Relaxed structures from a DFT study of interstitial Cd in Si (Fd-3m)

They can include metastable forms and reference structures, such as a clean host or a free molecule. Learned potentials proposed many of the starting structures, and made any amorphous part.

A periodic cell (CdSi216, charge +1, net moment 1 μB), relaxed in HSE06:
217
Lattice="16.3327 0 0 0 0 16.3327 0 -16.3327 0" pbc="T T T"
Si 0.86 -15.473 0.582
Si 6.126 -15.653 0.676
Si 11.547 -15.659 0.664
Si 3.48 -12.854 0.682
Si 8.841 -12.935 0.678
Si 14.291 -12.924 0.67
Si 0.68 -10.207 0.676
Si 6.141 -10.192 0.681
Si 11.563 -10.215 0.676
Si 3.398 -7.492 0.678
Si 8.819 -7.514 0.686
Si 14.28 -7.502 0.683
Si 0.674 -4.786 0.664
Si 6.118 -4.77 0.676
Si 11.5 -4.833 0.657
Si 8.831 -2.053 0.683
Si 3.41 -2.042 0.67
Si 13.542 -2.791 1.296
Cd 15.318 -1.015 1.286
Si 4.773 -14.286 2.034
Si 10.196 -14.3 2.041
Si 15.681 -14.276 2.007
Si 2.048 -11.561 2.034
Si 7.483 -11.573 2.039
Si 12.927 -11.572 2.038
Si 4.76 -8.851 2.039
Si 10.197 -8.863 2.041
Si 15.647 -8.856 2.041
Si 2.033 -6.137 2.041
Si 7.471 -6.136 2.041
Si 12.907 -6.148 2.037
Si 4.761 -3.406 2.038
Si 10.185 -3.426 2.037
Si 2.057 -0.652 2.007
Si 7.477 -0.686 2.041
Si 15.648 -3.588 2.166
Si 12.745 -0.686 2.166
Si 8.833 -15.661 3.407
Si 3.407 -15.642 3.402
Si 14.282 -15.644 3.416
Si 0.692 -12.927 3.402
Si 6.125 -12.931 3.404
Si 11.557 -12.93 3.391
Si 3.402 -10.209 3.404
Si 8.84 -10.218 3.404
Si 14.285 -10.215 3.402
Si 0.672 -7.5 3.407
Si 6.115 -7.494 3.404
Si 11.554 -7.505 3.406
Si 3.403 -4.776 3.391
Si 8.828 -4.78 3.406
Si 0.689 -2.051 3.416
Si 6.119 -2.048 3.402
Si 14.25 -4.874 3.506
Si 11.459 -2.084 3.506
Si 2.042 -14.291 4.764
Si 7.479 -14.293 4.764
Si 12.906 -14.277 4.771
Si 4.762 -11.571 4.76
Si 10.199 -11.577 4.764
Si 15.649 -11.573 4.758
Si 2.04 -8.854 4.763
Si 7.48 -8.853 4.762
Si 12.921 -8.861 4.766
Si 15.648 -6.2 4.829
Si 4.756 -6.134 4.764
Si 10.198 -6.135 4.765
Si 2.056 -3.427 4.771
Si 7.472 -3.412 4.766
Si 12.909 -3.424 4.797
Si 4.76 -0.684 4.758
Si 10.133 -0.685 4.829
Si 15.643 -0.691 4.781
Si 0.682 -15.651 6.124
Si 6.118 -15.655 6.122
Si 11.558 -15.665 6.128
Si 3.404 -12.93 6.123
Si 8.842 -12.938 6.124
Si 14.292 -12.933 6.124
Si 0.678 -10.215 6.122
Si 6.121 -10.212 6.123
Si 11.56 -10.219 6.124
Si 3.395 -7.491 6.124
Si 8.839 -7.495 6.126
Si 0.668 -4.775 6.128
Si 6.114 -4.773 6.124
Si 11.548 -4.785 6.148
Si 14.277 -2.056 6.138
Si 3.401 -2.041 6.124
Si 14.274 -7.533 6.165
Si 8.8 -2.06 6.165
Si 4.762 -14.292 7.481
Si 10.206 -14.293 7.484
Si 15.648 -14.296 7.484
Si 2.041 -11.571 7.481
Si 7.483 -11.573 7.482
Si 12.924 -11.576 7.482
Si 4.76 -8.851 7.482
Si 10.201 -8.855 7.485
Si 15.651 -8.871 7.501
Si 2.04 -6.127 7.484
Si 7.479 -6.132 7.485
Si 12.92 -6.142 7.5
Si 4.758 -3.409 7.482
Si 10.191 -3.413 7.5
Si 15.648 -3.411 7.491
Si 2.037 -0.685 7.484
Si 7.462 -0.682 7.501
Si 12.922 -0.685 7.491
Si 3.402 -15.653 8.838
Si 8.847 -15.658 8.841
Si 14.287 -15.656 8.844
Si 0.68 -12.931 8.838
Si 6.124 -12.933 8.842
Si 11.565 -12.935 8.843
Si 3.4 -10.209 8.842
Si 8.842 -10.214 8.845
Si 14.285 -10.218 8.846
Si 0.675 -7.487 8.841
Si 6.119 -7.491 8.845
Si 3.398 -4.768 8.843
Si 14.284 -4.773 8.848
Si 0.678 -2.046 8.844
Si 6.115 -2.049 8.846
Si 11.56 -2.049 8.848
Si 11.557 -7.499 8.855
Si 8.834 -4.776 8.856
Si 2.043 -14.29 10.197
Si 7.494 -14.29 10.198
Si 12.929 -14.291 10.202
Si 4.764 -11.569 10.2
Si 10.208 -11.573 10.203
Si 15.655 -11.56 10.19
Si 7.482 -8.851 10.204
Si 12.925 -8.859 10.207
Si 2.043 -8.839 10.198
Si 4.76 -6.126 10.203
Si 10.199 -6.134 10.213
Si 15.649 -6.13 10.206
Si 2.042 -3.404 10.202
Si 7.474 -3.408 10.207
Si 12.924 -3.409 10.206
Si 4.773 -0.678 10.19
Si 10.203 -0.685 10.206
Si 15.651 -0.682 10.201
Si 14.29 -12.904 11.537
Si 3.429 -2.044 11.537
Si 0.682 -15.651 11.554
Si 6.136 -15.653 11.551
Si 11.567 -15.654 11.563
Si 3.404 -12.929 11.558
Si 8.851 -12.932 11.563
Si 0.681 -10.197 11.551
Si 6.123 -10.21 11.564
Si 11.565 -10.217 11.568
Si 3.401 -7.483 11.563
Si 8.839 -7.494 11.571
Si 14.286 -7.495 11.562
Si 0.68 -4.767 11.563
Si 6.116 -4.769 11.568
Si 11.564 -4.769 11.566
Si 8.838 -2.047 11.562
Si 14.289 -2.044 11.559
Si 4.785 -14.285 12.906
Si 10.207 -14.297 12.927
Si 15.656 -14.25 12.879
Si 7.491 -11.569 12.92
Si 12.928 -11.575 12.927
Si 2.049 -11.549 12.906
Si 10.205 -8.856 12.924
Si 15.648 -8.851 12.922
Si 4.764 -8.842 12.92
Si 2.037 -6.126 12.927
Si 7.477 -6.128 12.924
Si 12.924 -6.136 12.921
Si 4.758 -3.405 12.927
Si 10.197 -3.41 12.921
Si 15.65 -3.402 12.918
Si 2.083 -0.677 12.879
Si 7.482 -0.685 12.922
Si 12.931 -0.683 12.919
Si 14.275 -15.582 14.217
Si 0.751 -2.058 14.217
Si 8.839 -15.654 14.283
Si 3.433 -15.647 14.261
Si 0.686 -12.901 14.261
Si 6.134 -12.926 14.281
Si 11.566 -12.938 14.291
Si 3.408 -10.199 14.281
Si 8.846 -10.213 14.288
Si 14.287 -10.21 14.284
Si 0.679 -7.494 14.283
Si 6.12 -7.487 14.288
Si 11.561 -7.498 14.285
Si 3.395 -4.768 14.291
Si 8.836 -4.772 14.285
Si 14.306 -4.788 14.272
Si 6.123 -2.046 14.284
Si 11.545 -2.027 14.272
Si 15.951 -0.383 15.335
Si 7.484 -14.292 15.646
Si 2.188 -14.146 15.579
Si 10.204 -11.576 15.65
Si 15.656 -11.564 15.643
Si 4.808 -11.525 15.635
Si 7.482 -8.852 15.644
Si 12.922 -8.856 15.647
Si 2.041 -8.849 15.646
Si 10.151 -6.182 15.638
Si 4.757 -6.129 15.65
Si 15.642 -6.149 15.649
Si 12.827 -3.507 15.561
Si 7.478 -3.411 15.647
Si 4.769 -0.677 15.643
Si 10.184 -0.691 15.649
Si 12.934 -14.295 15.656
Si 2.038 -3.399 15.656

A periodic cell (CdSi216), relaxed in HSE06:
217
Lattice="16.3327 0 0 0 0 16.3327 0 -16.3327 0" pbc="T T T"
Si 6.122 -15.651 0.681
Si 0.707 -15.641 0.692
Si 3.406 -12.925 0.681
Si 8.815 -12.898 0.677
Si 14.303 -12.904 0.692
Si 0.686 -10.205 0.681
Si 6.117 -10.201 0.681
Si 11.568 -10.206 0.681
Si 3.41 -7.494 0.681
Si 8.841 -7.49 0.681
Si 14.292 -7.489 0.681
Si 0.713 -4.796 0.677
Si 6.121 -4.77 0.681
Si 11.557 -4.79 0.692
Si 8.821 -2.054 0.692
Si 3.405 -2.043 0.681
Si 11.465 -15.548 0.785
Si 14.396 -2.146 0.785
Si 4.762 -14.29 2.043
Si 15.653 -14.291 2.042
Si 2.042 -11.569 2.041
Si 7.469 -11.553 2.046
Si 12.928 -11.559 2.048
Si 4.764 -8.847 2.044
Si 10.206 -8.846 2.043
Si 15.654 -8.849 2.043
Si 2.058 -6.142 2.046
Si 7.486 -6.125 2.041
Si 12.933 -6.135 2.048
Si 4.766 -3.405 2.043
Si 10.208 -3.403 2.042
Si 2.052 -0.683 2.048
Si 7.476 -0.678 2.048
Si 10.113 -14.197 2.136
Si 15.747 -3.498 2.136
Si 12.93 -0.681 2.111
Si 3.406 -15.652 3.408
Si 8.815 -15.656 3.435
Si 14.303 -15.641 3.429
Si 0.681 -12.93 3.403
Si 6.121 -12.928 3.405
Si 11.572 -12.898 3.435
Si 3.403 -10.208 3.403
Si 8.845 -10.204 3.405
Si 14.292 -10.205 3.408
Si 0.683 -7.49 3.405
Si 6.125 -7.486 3.403
Si 11.569 -7.49 3.408
Si 3.407 -4.766 3.405
Si 8.846 -4.765 3.403
Si 14.288 -4.796 3.435
Si 11.557 -2.054 3.429
Si 0.713 -2.039 3.435
Si 6.121 -2.043 3.408
Si 2.042 -14.292 4.764
Si 7.469 -14.286 4.78
Si 12.928 -14.285 4.774
Si 4.762 -11.568 4.765
Si 10.203 -11.553 4.78
Si 15.652 -11.569 4.764
Si 2.043 -8.849 4.765
Si 7.485 -8.845 4.765
Si 12.93 -8.847 4.768
Si 4.766 -6.126 4.765
Si 10.208 -6.125 4.764
Si 15.657 -6.142 4.78
Si 2.058 -3.408 4.78
Si 7.486 -3.403 4.764
Si 12.933 -3.41 4.774
Si 4.764 -0.681 4.768
Si 10.201 -0.678 4.774
Si 15.659 -0.683 4.774
Si 0.686 -15.652 6.128
Si 6.117 -15.652 6.132
Si 11.568 -15.651 6.127
Si 3.403 -12.93 6.124
Si 8.845 -12.928 6.129
Si 14.292 -12.925 6.128
Si 0.681 -10.209 6.124
Si 6.125 -10.208 6.125
Si 11.568 -10.201 6.132
Si 3.403 -7.486 6.125
Si 8.846 -7.486 6.124
Si 14.292 -7.494 6.132
Si 0.683 -4.766 6.129
Si 6.125 -4.765 6.124
Si 11.569 -4.77 6.128
Si 3.41 -2.043 6.132
Si 8.841 -2.042 6.128
Si 14.292 -2.043 6.127
Si 4.764 -14.289 7.486
Si 10.206 -14.29 7.487
Si 15.654 -14.29 7.484
Si 2.043 -11.568 7.483
Si 7.485 -11.568 7.488
Si 12.93 -11.565 7.486
Si 4.764 -8.847 7.486
Si 10.206 -8.847 7.486
Si 15.655 -8.847 7.486
Si 2.043 -6.126 7.488
Si 7.485 -6.126 7.483
Si 12.93 -6.13 7.486
Si 4.764 -3.405 7.486
Si 10.206 -3.405 7.484
Si 15.654 -3.405 7.487
Si 2.047 -0.681 7.486
Si 7.481 -0.681 7.486
Si 12.93 -0.681 7.486
Si 3.41 -15.652 8.839
Si 8.841 -15.652 8.843
Si 14.292 -15.651 8.844
Si 0.683 -12.928 8.843
Si 6.125 -12.93 8.847
Si 11.569 -12.925 8.843
Si 3.403 -10.208 8.846
Si 8.846 -10.208 8.847
Si 14.292 -10.201 8.839
Si 0.681 -7.486 8.847
Si 6.125 -7.486 8.846
Si 11.568 -7.494 8.839
Si 3.403 -4.765 8.847
Si 8.845 -4.766 8.843
Si 14.292 -4.77 8.843
Si 0.686 -2.042 8.843
Si 6.117 -2.043 8.839
Si 11.568 -2.043 8.844
Si 2.058 -14.286 10.191
Si 7.486 -14.292 10.208
Si 12.933 -14.285 10.198
Si 4.766 -11.568 10.207
Si 10.208 -11.569 10.208
Si 15.657 -11.553 10.191
Si 2.043 -8.845 10.207
Si 7.485 -8.849 10.207
Si 12.93 -8.847 10.203
Si 4.762 -6.126 10.207
Si 10.203 -6.142 10.191
Si 15.652 -6.125 10.208
Si 2.042 -3.403 10.208
Si 7.469 -3.408 10.191
Si 12.928 -3.41 10.198
Si 4.764 -0.681 10.203
Si 10.201 -0.683 10.198
Si 15.659 -0.678 10.198
Si 0.713 -15.656 11.537
Si 11.557 -15.641 11.542
Si 14.288 -12.898 11.537
Si 11.572 -4.796 11.537
Si 14.303 -2.054 11.542
Si 8.815 -2.039 11.537
Si 6.121 -15.652 11.563
Si 3.407 -12.928 11.567
Si 8.846 -12.93 11.568
Si 0.683 -10.204 11.567
Si 6.125 -10.209 11.568
Si 11.569 -10.205 11.563
Si 3.403 -7.486 11.568
Si 8.845 -7.49 11.567
Si 14.292 -7.49 11.563
Si 0.681 -4.765 11.568
Si 6.121 -4.766 11.567
Si 3.406 -2.042 11.563
Si 15.747 -14.197 12.835
Si 10.113 -3.498 12.835
Si 4.766 -14.29 12.928
Si 10.208 -14.291 12.93
Si 2.058 -11.553 12.925
Si 7.486 -11.569 12.93
Si 12.933 -11.559 12.923
Si 4.764 -8.847 12.928
Si 10.206 -8.849 12.928
Si 15.654 -8.846 12.928
Si 2.042 -6.125 12.93
Si 7.469 -6.142 12.925
Si 12.928 -6.135 12.923
Si 4.762 -3.405 12.928
Si 15.653 -3.403 12.93
Si 2.052 -0.678 12.923
Si 7.476 -0.683 12.923
Si 12.93 -0.681 12.86
Si 14.396 -15.548 14.186
Si 11.465 -2.146 14.186
Si 3.405 -15.651 14.29
Si 8.821 -15.641 14.279
Si 0.713 -12.898 14.294
Si 6.121 -12.925 14.29
Si 11.557 -12.904 14.279
Si 3.41 -10.201 14.29
Si 8.841 -10.205 14.29
Si 14.292 -10.206 14.29
Si 0.686 -7.49 14.29
Si 6.117 -7.494 14.29
Si 11.568 -7.489 14.29
Si 3.406 -4.77 14.29
Si 8.815 -4.796 14.294
Si 14.303 -4.79 14.279
Si 0.707 -2.054 14.279
Si 6.122 -2.043 14.29
Si 2.052 -14.285 15.649
Si 15.659 -11.559 15.649
Si 10.201 -6.135 15.649
Si 7.476 -3.41 15.649
Si 7.476 -14.285 15.654
Si 12.93 -14.222 15.652
Si 4.764 -11.565 15.652
Si 10.201 -11.559 15.654
Si 2.047 -8.847 15.652
Si 7.481 -8.847 15.652
Si 12.93 -8.847 15.652
Si 4.764 -6.13 15.652
Si 15.659 -6.135 15.654
Si 12.93 -3.473 15.652
Si 2.052 -3.41 15.654
Si 4.764 -0.681 15.652
Si 10.138 -0.681 15.652
Cd 12.93 -0.681 15.652
Si 15.722 -0.681 15.652
